Relaxed structures: Fm-3m Li2S(110) on F-43m GaAs(110)

1 cell of Li2S(110) on 1 of GaAs(110), with [1-10] along [1-10]; the film is strained by −0.2% and −0.2% in the plane and +0.2% along its normal. The learned potential PET-MAD placed the film on the substrate, for up to three pairs of terminations. DFT then relaxed up to 6 Å on each side of the interface, with the rest of the substrate held and the rest of the film rigid, and the same atoms of each slab alone.

The interface (12 As, 12 Ga, 18 Li and 9 S atoms), relaxed in r2SCAN+rVV10:
51
Lattice="3.9949 0 0 0 5.6497 0 0 0 53.76" pbc="T T F"
As 3.987 1.229 6.766
Ga 1.99 2.421 7.435
Ga 3.994 0.015 8.919
As 1.995 4.246 9.019
As 3.994 1.387 10.985
Ga 1.997 2.811 11.017
Ga 0 0 12.998
As 1.998 4.237 12.998
As 0 1.412 14.996
Ga 1.998 2.825 14.996
Ga 0 0 16.993
As 1.998 4.237 16.993
As 0 1.412 18.991
Ga 1.998 2.825 18.991
Ga 0 0 20.988
As 1.998 4.237 20.988
As 0 1.412 22.986
Ga 1.998 2.825 22.986
Ga 0.002 0.002 24.984
As 1.999 4.242 24.972
As 0.003 1.422 26.986
Ga 2.001 2.825 26.952
Ga 0.005 5.509 28.859
As 2.002 4.113 29.001
Li 2.004 2.423 30.911
S 0.007 0.966 31.061
Li 2.004 5.274 31.215
Li 0.007 2.373 33.054
S 2.005 3.761 33.084
Li 0.007 5.162 33.08
S 0.008 0.943 35.067
Li 2.005 2.354 35.069
Li 2.005 5.178 35.072
Li 0.008 2.354 37.078
S 2.005 3.766 37.078
Li 0.008 5.179 37.078
S 0.008 0.942 39.082
Li 2.005 2.354 39.082
Li 2.005 5.179 39.082
Li 0.008 2.354 41.087
S 2.005 3.766 41.087
Li 0.008 5.179 41.087
S 0.009 0.942 43.062
Li 2.006 2.351 43.079
Li 2.006 5.182 43.08
Li 0.01 2.338 45.069
S 2.007 3.767 45.111
Li 0.007 5.196 45.07
S 0.012 0.942 47.044
Li 2.007 2.205 46.974
Li 2.008 5.327 46.978

The strained slab of Fm-3m Li2S(110) alone (18 Li and 9 S atoms), relaxed in r2SCAN+rVV10:
27
Lattice="3.9949 0 0 0 5.6497 0 0 0 30.24" pbc="T T F"
S 0.014 0.94 7.159
Li 2.009 2.203 7.229
Li 2.01 5.325 7.224
Li 0.012 2.337 9.133
S 2.008 3.766 9.092
Li 0.01 5.195 9.133
S 0.011 0.94 11.14
Li 2.007 2.35 11.123
Li 2.008 5.18 11.122
Li 0.009 2.352 13.116
S 2.007 3.765 13.116
Li 0.009 5.177 13.116
S 0.009 0.94 15.12
Li 2.007 2.352 15.12
Li 2.007 5.177 15.12
Li 0.009 2.352 17.124
S 2.007 3.765 17.124
Li 0.009 5.177 17.124
S 0.01 0.94 19.1
Li 2.008 2.35 19.116
Li 2.008 5.18 19.118
Li 0.011 2.336 21.107
S 2.008 3.765 21.149
Li 0.008 5.194 21.108
Li 2.008 2.203 23.012
Li 2.009 5.325 23.016
S 0.013 0.94 23.081
